Relaxed structures: P4/mmm TiAl(101) on P63/mmc V2AlC(0001)

2 cells of TiAl(101) on 4 of V2AlC(0001), with [1-1-1] along [11-20]; the film is strained by +2.6% and +1.0% in the plane and −0.6% along its normal. The learned potential PET-MAD placed the film on the substrate, for up to three pairs of terminations. DFT then relaxed up to 6 Å on each side of the interface, with the rest of the substrate held and the rest of the film rigid, and the same atoms of each slab alone.

The strained slab of P4/mmm TiAl(101) alone (10 Al and 10 Ti atoms), relaxed in r2SCAN+rVV10:
20
Lattice="5.7595 0 0 -2.8797 4.9878 0 0 0 22.4" pbc="T T F"
Al 0.117 1.719 6.575
Al -1.323 4.213 6.576
Ti 2.978 1.71 6.684
Ti 1.539 4.204 6.684
Ti 0.038 0.013 8.907
Al 2.913 0.011 8.899
Ti -1.402 2.507 8.907
Al 1.473 2.505 8.899
Ti 1.418 0.816 11.197
Al 4.298 0.816 11.197
Ti -0.021 3.309 11.197
Al 2.858 3.309 11.197
Al -0.061 1.626 13.489
Ti 2.822 1.626 13.467
Al -1.5 4.12 13.489
Ti 1.382 4.12 13.467
Ti 4.213 2.43 15.713
Ti 2.773 4.924 15.713
Al 1.319 2.421 15.835
Al -0.121 4.915 15.835
